Relaxed point defects in CuGa3As2Te2 (P-4m2)

Each is one defect in a periodic cell, named by the atoms that it adds and removes. Nearby atoms may have rearranged, and its site needn't be the most stable one. Unless it was free, the lattice is the bulk crystal's, which may come from another functional.

One interstitial Ni atom (As16Cu8Ga24NiTe16, charge +1, atomic moments summing to 1 μB), relaxed in HSE06:
65
Lattice="8.1959 8.1959 0 -8.1959 8.1959 0 0 0 11.7329" pbc="T T T"
Cu 0.004 8.209 0.014
Cu 0.007 12.283 0.013
Ni 0.1 2.049 1.334
Te 2.075 4.05 1.512
Te -2.031 4.062 1.514
Te -6.123 8.246 1.515
Te -2.047 8.191 1.496
Te 2.068 8.193 1.5
Te 6.162 8.231 1.514
Te -2.044 12.3 1.495
Te 2.07 12.297 1.499
Ga 2.02 6.144 3.118
Ga -2.034 6.156 3.126
Ga -2.033 10.246 3.107
Ga 2.049 10.245 3.117
Ga -2.034 14.335 3.128
Ga 2.019 14.345 3.118
Ga -6.107 10.246 3.236
Ga 6.135 10.245 3.203
As -4.105 6.149 4.46
As -0.005 6.149 4.502
As 4.091 6.146 4.461
As -4.047 10.245 4.523
As 0.006 10.245 4.488
As 4.074 10.246 4.522
As -0.005 14.342 4.502
As -0.002 2.05 4.552
Ga -4.113 4.118 5.868
Ga -0.005 4.116 5.898
Ga 4.11 4.118 5.867
Ga -4.087 8.176 5.868
Ga -0.002 8.202 5.872
Ga 4.082 8.177 5.868
Ga -0.002 12.288 5.872
Ga -0.006 16.375 5.898
As -2.067 4.113 7.245
As 2.06 4.113 7.243
As -6.136 8.183 7.244
As -2.048 8.189 7.249
As 2.042 8.192 7.25
As 6.129 8.182 7.245
As -2.048 12.301 7.249
As 2.042 12.298 7.25
Ga 2.041 6.149 8.624
Ga 6.124 6.144 8.625
Ga -2.072 6.15 8.626
Ga -6.117 10.246 8.577
Ga -2.053 10.245 8.604
Ga 2.026 10.245 8.609
Ga 6.089 10.246 8.584
Ga 2.043 14.342 8.623
Te -0.007 2.05 10.155
Te -0.014 6.169 10.239
Te 4.084 6.152 10.25
Te -4.1 10.245 10.22
Te -0.015 10.245 10.232
Te 4.075 10.246 10.229
Te -0.013 14.322 10.238
Te -4.111 6.143 10.251
Cu -0.016 4.109 11.669
Cu -4.095 8.206 11.718
Cu 4.098 8.209 11.73
Cu 8.178 8.187 11.669
Cu -4.093 12.286 11.717
Cu 4.102 12.281 11.731

One interstitial Ni atom (As16Cu8Ga24NiTe16), loosely relaxed in HSE06:
65
Lattice="8.1959 8.1959 0 -8.1959 8.1959 0 0 0 11.7329" pbc="T T T"
Cu -4.082 4.092 0.011
Cu 0.007 4.116 0.002
Cu 0.002 8.211 0.007
Cu -4.097 12.288 0.012
Cu 0.007 12.309 0.015
Cu 8.187 8.198 0.05
Te -2.029 4.127 1.51
Te 2.064 4.134 1.508
Te -2.043 8.204 1.501
Te 2.071 8.206 1.497
Te -6.078 8.277 1.487
Te 6.098 8.255 1.512
Te -2.041 12.29 1.501
Te 2.078 12.29 1.5
Ni 0.036 15.345 2.469
Ga -2.045 2.092 3.139
Ga 2.055 2.096 3.132
Ga -6.13 6.129 3.139
Ga -2.052 6.168 3.129
Ga 2.052 6.173 3.128
Ga -2.056 10.251 3.115
Ga 2.069 10.253 3.112
Ga -2.057 14.325 3.141
As 0.006 2.063 4.496
As -4.099 6.176 4.5
As 0.002 6.163 4.492
As 4.099 6.176 4.497
As 0.008 10.237 4.465
As -4.092 10.274 4.498
As 4.101 10.275 4.501
As -0.018 14.362 4.589
Ga -0.002 0.034 5.902
Ga -4.103 4.124 5.879
Ga 0.002 4.113 5.866
Ga 4.102 4.125 5.877
Ga -4.107 8.228 5.877
Ga 0.001 8.206 5.869
Ga 4.107 8.224 5.876
Ga 0.003 12.254 5.86
As -2.046 4.122 7.247
As 2.045 4.112 7.249
As -2.05 8.22 7.245
As 2.049 8.216 7.246
As -2.041 12.31 7.244
As 2.041 12.306 7.249
As -6.147 8.226 7.266
As 6.143 8.232 7.266
Ga -2.063 2.08 8.631
Ga 2.03 2.072 8.637
Ga -2.061 6.17 8.611
Ga 2.031 6.162 8.609
Ga 6.145 6.167 8.608
Ga -2.065 10.268 8.619
Ga 2.031 10.261 8.622
Ga 2.021 14.359 8.614
Te -4.115 6.129 10.221
Te 4.09 6.128 10.217
Te -0.013 6.163 10.233
Te -4.108 10.255 10.238
Te -0.016 10.261 10.238
Te 4.083 10.255 10.235
Te -0.016 14.36 10.244
Te -0.019 2.059 10.256
Cu -4.06 8.178 11.682
Cu 4.065 8.178 11.675

One interstitial Ni atom (As16Cu8Ga24NiTe16, charge +2), loosely relaxed in HSE06:
65
Lattice="8.1959 8.1959 0 -8.1959 8.1959 0 0 0 11.7329" pbc="T T T"
Cu -4.089 4.096 0.018
Cu 0.016 8.195 0.006
Cu 4.102 8.196 0.018
Cu 0.019 12.3 0.004
Ni 0.87 2.056 1.102
Te 2.127 4.171 1.423
Te -6.073 8.131 1.428
Te -2.03 4.091 1.516
Te -2.028 8.193 1.502
Te 2.064 8.187 1.496
Te 6.163 8.199 1.515
Te -2.023 12.297 1.503
Te 2.068 12.304 1.496
Ga 6.121 6.138 3.124
Ga -2.076 6.155 3.122
Ga -2.056 10.244 3.107
Ga 2.028 10.245 3.134
Ga 6.123 10.242 3.15
Ga 1.997 2.047 3.207
Ga 1.994 6.174 3.187
Ga 1.994 14.314 3.187
As -0.049 2.048 4.543
As -4.119 6.148 4.493
As -0.05 6.137 4.516
As 4.077 6.145 4.493
As -4.111 10.248 4.474
As -0.021 10.244 4.493
As 4.067 10.246 4.504
As -0.048 14.35 4.517
Ga -0.023 4.101 5.902
Ga 4.082 4.102 5.87
Ga -4.112 8.195 5.867
Ga -0.012 8.201 5.873
Ga 4.065 8.197 5.877
Ga 8.173 8.191 5.902
Ga -0.014 12.286 5.874
Ga 4.065 12.294 5.88
As -2.063 8.2 7.242
As -2.064 12.291 7.244
As -2.077 4.095 7.256
As 2.036 4.105 7.254
As -6.158 8.185 7.252
As 2.022 8.193 7.266
As 6.118 8.2 7.255
As 2.021 12.298 7.267
Ga -2.112 6.148 8.599
Ga 2.025 6.142 8.633
Ga 6.084 6.148 8.599
Ga -6.1 10.243 8.583
Ga -2.062 10.245 8.604
Ga 2.022 10.245 8.625
Ga 6.057 10.245 8.62
Ga 2.022 14.347 8.635
Te 0.013 2.055 10.205
Te -4.125 6.134 10.247
Te -0.06 6.146 10.235
Te 4.072 6.159 10.248
Te -4.096 10.245 10.238
Te -0.024 10.246 10.249
Te -0.064 14.351 10.237
Te 4.055 10.244 10.268
Cu 0.004 0.016 11.715
Cu 0.009 4.094 11.715
Cu -4.043 8.193 11.696
Cu -4.035 12.296 11.698
